Relaxed structures: In0.125Ga0.875N/Al0.6875Ga0.3125N on GaN(0001)

Each layer is strained to the substrate's lattice, and an alloy is one quasirandom cell.

A superlattice of the two layers (Al17Ga27In4N48), relaxed in r2SCAN:
96
Lattice="6.364 0 0 -3.182 5.5114 0 0 0 30.8591" pbc="T T T"
N 1.695 0.876 0.576
N 4.675 0.881 0.644
N 3.186 3.667 0.645
N -0.002 3.786 0.61
In 0.014 1.833 1.341
Ga 3.175 1.836 1.33
Ga -1.597 4.613 1.285
Ga 1.599 4.603 1.29
N -1.683 4.658 3.242
N 1.683 4.652 3.245
N 3.179 1.836 3.324
N 0.002 1.741 3.444
Ga 3.183 3.688 3.95
Ga 1.599 0.906 4.013
Ga 4.765 0.906 4.004
In -0.002 3.718 4.042
N 3.184 3.676 5.935
N 1.598 0.904 5.983
N 4.768 0.904 5.977
N 0.001 3.673 6.155
Ga 3.184 1.842 6.602
Ga 0 1.81 6.651
Ga -1.613 4.591 6.659
Ga 1.616 4.592 6.656
N 0.001 1.827 8.62
N 3.184 1.848 8.557
N -1.608 4.59 8.604
N 1.611 4.591 8.602
Ga 1.613 0.916 9.216
Ga 4.754 0.915 9.219
Ga 0.002 3.689 9.213
Ga 3.183 3.664 9.253
N 1.696 0.876 11.147
N 4.672 0.875 11.151
N 3.183 3.664 11.216
N 0.003 3.784 11.168
Ga -1.595 4.61 11.831
Ga 1.599 4.609 11.84
In 0.003 1.826 11.878
Ga 3.183 1.829 11.874
N -1.684 4.66 13.782
N 1.688 4.657 13.797
N 3.181 1.834 13.866
N 0.004 1.738 13.983
Ga 3.189 3.685 14.496
Ga 1.602 0.905 14.559
Ga 4.765 0.912 14.555
In -0.002 3.717 14.57
N 1.598 0.902 16.543
N 4.765 0.946 16.529
N 3.223 3.653 16.486
N -0.04 3.655 16.686
Al 0.003 1.816 17.13
Al 3.177 1.836 17.104
Ga 1.61 4.588 17.148
Al -1.606 4.594 17.156
N 0.032 1.839 19.019
N 3.141 1.859 18.999
N -1.609 4.593 19.046
N 1.598 4.551 19.083
Al 1.589 0.915 19.613
Ga 4.765 0.923 19.627
Al -0.01 3.664 19.601
Al 3.184 3.665 19.631
N 1.594 0.916 21.501
N -0.005 3.671 21.498
N 3.181 3.665 21.51
N 4.766 0.918 21.567
Al 0.005 1.838 22.075
Al 3.173 1.838 22.095
Al -1.594 4.589 22.073
Al 1.589 4.581 22.085
N 0.004 1.837 23.951
N 3.175 1.875 23.976
N -1.626 4.575 23.959
N 1.622 4.569 23.975
Ga 1.588 0.914 24.598
Ga 4.773 0.92 24.588
Ga -0.007 3.673 24.591
Al 3.185 3.674 24.578
N 4.777 0.961 26.542
N -0.038 3.655 26.539
N 3.222 3.658 26.467
N 1.588 0.918 26.557
Al 0.003 1.841 27.122
Al 3.179 1.851 27.086
Al -1.6 4.59 27.104
Ga 1.602 4.585 27.1
N 0.035 1.865 29.016
N 3.146 1.876 28.966
N -1.6 4.591 28.997
N 1.6 4.552 29.038
Al 1.61 0.917 29.563
Ga 4.752 0.926 29.581
Al -0.006 3.695 29.589
Al 3.189 3.672 29.601

A superlattice of the two layers (Al18Ga27In3N48), relaxed in r2SCAN:
96
Lattice="6.364 0 0 -3.182 5.5114 0 0 0 30.8591" pbc="T T T"
N 0.004 1.734 0.614
N 1.682 4.646 0.612
N -1.682 4.651 0.608
N 3.179 1.839 0.676
Ga 1.582 0.917 1.326
Ga 4.784 0.917 1.318
Ga 3.183 3.687 1.318
In -0.001 3.677 1.363
N 1.586 0.92 3.307
N 4.779 0.921 3.302
N 3.183 3.682 3.293
N 0 3.676 3.482
Ga 3.183 1.845 3.935
Ga 0 1.821 4.007
Ga -1.611 4.604 3.991
Ga 1.612 4.605 3.988
N 3.182 1.852 5.899
N -1.607 4.6 5.943
N 1.607 4.6 5.941
N 0 1.834 5.974
Ga 1.613 0.922 6.568
Ga 4.751 0.922 6.569
Ga 0.001 3.698 6.56
Ga 3.182 3.671 6.592
N 1.693 0.879 8.505
N 4.67 0.878 8.505
N 0 3.787 8.518
N 3.181 3.668 8.565
In -0.001 1.831 9.239
Ga 3.182 1.834 9.231
Ga -1.596 4.61 9.19
Ga 1.596 4.611 9.193
N -1.684 4.654 11.149
N 3.182 1.835 11.231
N 1.682 4.654 11.154
N -0.001 1.739 11.349
Ga 1.599 0.904 11.916
Ga 4.763 0.905 11.921
Ga 3.182 3.686 11.861
In -0.003 3.715 11.954
N 1.598 0.898 13.892
N 4.765 0.901 13.902
N 3.183 3.672 13.858
N -0.003 3.672 14.07
Ga 3.178 1.835 14.534
Ga 0.003 1.807 14.563
Ga -1.614 4.591 14.59
Ga 1.612 4.587 14.583
N 0.036 1.838 16.528
N 3.145 1.855 16.505
N 1.603 4.548 16.537
N -1.603 4.59 16.556
Al 1.593 0.912 17.113
Ga 4.769 0.913 17.115
Al 0 3.666 17.094
Al 3.183 3.665 17.12
N 1.597 0.914 19.006
N 0.001 3.669 18.997
N 3.181 3.664 19.007
N 4.769 0.912 19.066
Al 0.007 1.835 19.581
Al 3.176 1.836 19.6
Al -1.592 4.585 19.578
Al 1.592 4.578 19.594
N 0.006 1.833 21.462
N 3.177 1.873 21.488
N -1.626 4.57 21.47
N 1.626 4.565 21.489
Ga 1.591 0.91 22.115
Ga 4.774 0.917 22.104
Ga -0.005 3.671 22.105
Al 3.187 3.671 22.101
N 3.222 3.655 24
N 1.59 0.913 24.079
N 4.775 0.957 24.064
N -0.038 3.653 24.058
Al 0.004 1.838 24.639
Al 3.179 1.844 24.62
Al -1.596 4.588 24.638
Ga 1.597 4.584 24.632
N 0.035 1.861 26.529
N 3.144 1.863 26.508
N -1.593 4.591 26.542
N 1.592 4.551 26.58
Al 1.595 0.922 27.115
Ga 4.766 0.93 27.126
Al -0.007 3.672 27.139
Al 3.187 3.667 27.131
N 1.599 0.925 29.009
N -0.003 3.674 29.043
N 3.185 3.665 29.018
N 4.765 0.928 29.07
Al 0.006 1.824 29.599
Al 3.176 1.841 29.625
Al -1.606 4.605 29.591
Al 1.606 4.597 29.596
